Relaxed crystal structures

SrGeF6 (R-3), relaxed in r2SCAN+rVV10:
{"group": "R-3", "cell": {"a": 5.159, "c": 14.637}, "sites": [["Sr", "3a", 0, 0, 0], ["Ge", "3b", 0, 0, 0.5], ["F", "18f", -0.0373, 0.263, 0.5716]]}

LiAsF6 (R-3), relaxed in r2SCAN+rVV10:
{"group": "R-3", "cell": {"a": 4.832, "c": 13.038}, "sites": [["Li", "3a", 0, 0, 0], ["As", "3b", 0, 0, 0.5], ["F", "18f", 0.0278, 0.3873, 0.2437]]}

NaAsF6 (R-3), relaxed in r2SCAN+rVV10:
{"group": "R-3", "cell": {"a": 5, "c": 14.11}, "sites": [["Na", "3a", 0, 0, 0], ["As", "3b", 0, 0, 0.5], ["F", "18f", -0.0072, 0.2797, 0.5713]]}

LiPF6 (R-3), relaxed in r2SCAN+rVV10:
{"group": "R-3", "cell": {"a": 4.741, "c": 12.584}, "sites": [["Li", "3a", 0, 0, 0], ["P", "3b", 0, 0, 0.5], ["F", "18f", 0.0412, 0.4055, 0.2408]]}

SeF6 (R-3), relaxed in r2SCAN+rVV10:
{"group": "R-3", "cell": {"a": 4.845, "c": 13.25}, "sites": [["Se", "3b", 0, 0, 0.5], ["F", "18f", 0.0107, 0.2917, 0.5743]]}
